Relaxed structures from a DFT study of N(CH3)2 adsorbed on N-terminated ε-TaN(10-11)

They can include metastable forms and reference structures, such as a clean host or a free molecule. Learned potentials proposed many of the starting structures, and made any amorphous part.

A slab (C2H6N49Ta48), relaxed in rev-vdW-DF2 with the first 56 atoms held:
105
Lattice="10.7408 0 0 0 10.4199 0 0 0 25" pbc="T T F"
N 3.712 1.023 6
N 9.083 3.628 6
N 3.712 6.233 6
N 9.083 8.838 6
Ta 5.541 0 6.553
Ta 0.17 2.605 6.553
Ta 5.541 5.21 6.553
Ta 0.17 7.815 6.553
Ta 2.224 0 6.961
N 7.594 0.559 6.961
Ta 7.594 2.605 6.961
N 2.224 3.164 6.961
Ta 2.224 5.21 6.961
N 7.594 5.769 6.961
Ta 7.594 7.815 6.961
N 2.224 8.374 6.961
Ta 9.648 0 7.369
Ta 4.277 2.605 7.369
Ta 9.648 5.21 7.369
Ta 4.277 7.815 7.369
N 0.735 1.023 7.922
N 6.106 3.628 7.922
N 0.735 6.233 7.922
N 6.106 8.838 7.922
N 5.292 1.023 8.447
N 10.662 3.628 8.447
N 5.292 6.233 8.447
N 10.662 8.838 8.447
Ta 7.12 0 9
Ta 1.75 2.605 9
Ta 7.12 5.21 9
Ta 1.75 7.815 9
Ta 3.803 0 9.408
N 9.174 0.559 9.408
Ta 9.174 2.605 9.408
N 3.803 3.164 9.408
Ta 3.803 5.21 9.408
N 9.174 5.769 9.408
Ta 9.174 7.815 9.408
N 3.803 8.374 9.408
Ta 0.486 0 9.816
Ta 5.857 2.605 9.816
Ta 0.486 5.21 9.816
Ta 5.857 7.815 9.816
N 2.315 1.023 10.369
N 7.685 3.628 10.369
N 2.315 6.233 10.369
N 7.685 8.838 10.369
N 6.872 1.023 10.894
N 1.501 3.628 10.894
N 6.872 6.233 10.894
N 1.501 8.838 10.894
Ta 8.7 0 11.447
Ta 3.33 2.605 11.447
Ta 8.7 5.21 11.447
Ta 3.33 7.815 11.447
N 0.006 0.557 11.845
Ta 0.01 2.601 11.849
Ta 5.385 5.2 11.844
Ta 0.02 7.796 11.85
N 5.39 3.16 11.86
N 0.012 5.758 11.857
N 5.38 8.365 11.856
Ta 5.397 10.406 11.859
Ta 7.455 2.605 12.273
Ta 2.066 5.206 12.264
Ta 7.436 7.81 12.266
Ta 2.066 10.416 12.265
N 3.903 1.019 12.796
N 9.261 3.639 12.8
N 3.901 6.233 12.793
N 9.274 8.831 12.79
N 3.041 3.603 13.332
N 8.414 6.21 13.33
N 3.041 8.814 13.338
N 8.425 0.99 13.382
Ta 4.982 2.635 13.929
Ta 10.348 5.207 13.933
Ta 4.976 7.832 13.935
Ta 10.369 10.413 13.909
N 1.633 0.585 14.327
Ta 1.476 2.597 14.253
N 6.97 3.235 14.26
Ta 6.857 5.225 14.255
N 1.632 5.791 14.315
Ta 1.495 7.801 14.269
N 7.007 8.391 14.327
Ta 6.857 10.403 14.282
Ta 3.735 0.026 14.592
Ta 3.726 5.237 14.591
Ta 9.103 7.838 14.591
Ta 9.049 2.59 14.741
N 0.015 3.571 15.149
N 5.365 0.986 15.155
N 5.363 6.191 15.161
N 0.006 8.791 15.156
N 8.339 2.105 16.568
H 6.436 3.008 16.692
H 10.212 1.14 16.878
C 7.182 2.532 17.337
C 9.303 1.418 17.433
H 8.866 0.485 17.838
H 6.703 1.671 17.838
H 7.491 3.251 18.119
H 9.595 2.068 18.278

A slab (C2H6N49Ta48), relaxed in rev-vdW-DF2 with the first 56 atoms held:
105
Lattice="10.7408 0 0 0 10.4199 0 0 0 25" pbc="T T F"
N 3.712 1.023 6
N 9.083 3.628 6
N 3.712 6.233 6
N 9.083 8.838 6
Ta 5.541 0 6.553
Ta 0.17 2.605 6.553
Ta 5.541 5.21 6.553
Ta 0.17 7.815 6.553
Ta 2.224 0 6.961
N 7.594 0.559 6.961
Ta 7.594 2.605 6.961
N 2.224 3.164 6.961
Ta 2.224 5.21 6.961
N 7.594 5.769 6.961
Ta 7.594 7.815 6.961
N 2.224 8.374 6.961
Ta 9.648 0 7.369
Ta 4.277 2.605 7.369
Ta 9.648 5.21 7.369
Ta 4.277 7.815 7.369
N 0.735 1.023 7.922
N 6.106 3.628 7.922
N 0.735 6.233 7.922
N 6.106 8.838 7.922
N 5.292 1.023 8.447
N 10.662 3.628 8.447
N 5.292 6.233 8.447
N 10.662 8.838 8.447
Ta 7.12 0 9
Ta 1.75 2.605 9
Ta 7.12 5.21 9
Ta 1.75 7.815 9
Ta 3.803 0 9.408
N 9.174 0.559 9.408
Ta 9.174 2.605 9.408
N 3.803 3.164 9.408
Ta 3.803 5.21 9.408
N 9.174 5.769 9.408
Ta 9.174 7.815 9.408
N 3.803 8.374 9.408
Ta 0.486 0 9.816
Ta 5.857 2.605 9.816
Ta 0.486 5.21 9.816
Ta 5.857 7.815 9.816
N 2.315 1.023 10.369
N 7.685 3.628 10.369
N 2.315 6.233 10.369
N 7.685 8.838 10.369
N 6.872 1.023 10.894
N 1.501 3.628 10.894
N 6.872 6.233 10.894
N 1.501 8.838 10.894
Ta 8.7 0 11.447
Ta 3.33 2.605 11.447
Ta 8.7 5.21 11.447
Ta 3.33 7.815 11.447
N 0.012 0.553 11.85
Ta 0.017 2.594 11.85
Ta 5.382 5.195 11.844
Ta 5.392 10.404 11.848
N 5.375 3.151 11.851
N 10.736 5.764 11.862
Ta 0.02 7.8 11.855
N 5.39 8.364 11.865
Ta 2.068 0.006 12.261
Ta 7.433 2.6 12.264
Ta 2.046 5.207 12.273
Ta 7.445 7.812 12.28
N 3.907 1.019 12.79
N 9.277 3.629 12.804
N 3.892 6.234 12.796
N 9.272 8.835 12.788
N 8.414 1.001 13.312
N 3.038 3.605 13.337
N 3.053 8.828 13.313
N 8.408 6.194 13.435
Ta 4.968 2.613 13.934
Ta 4.976 7.843 13.934
Ta 10.342 10.419 13.92
Ta 10.326 5.188 13.963
Ta 6.797 5.163 14.218
Ta 1.532 7.826 14.242
Ta 6.876 0.015 14.277
N 1.638 0.587 14.312
Ta 1.495 2.587 14.272
N 6.999 3.164 14.319
N 1.613 5.796 14.318
N 7 8.424 14.325
Ta 3.728 0.029 14.596
Ta 9.104 2.579 14.59
Ta 3.719 5.242 14.589
Ta 9.061 7.895 14.658
N 0.05 8.805 15.124
N 5.369 0.976 15.164
N 10.732 3.536 15.183
N 5.353 6.193 15.154
N 9.733 6.269 15.966
H 7.621 5.871 16.252
H 0.99 6.845 16.524
C 8.611 5.685 16.724
H 8.737 4.596 16.886
C 0.1 6.359 16.942
H 0.393 5.346 17.271
H 8.522 6.165 17.717
H 10.535 6.955 17.819
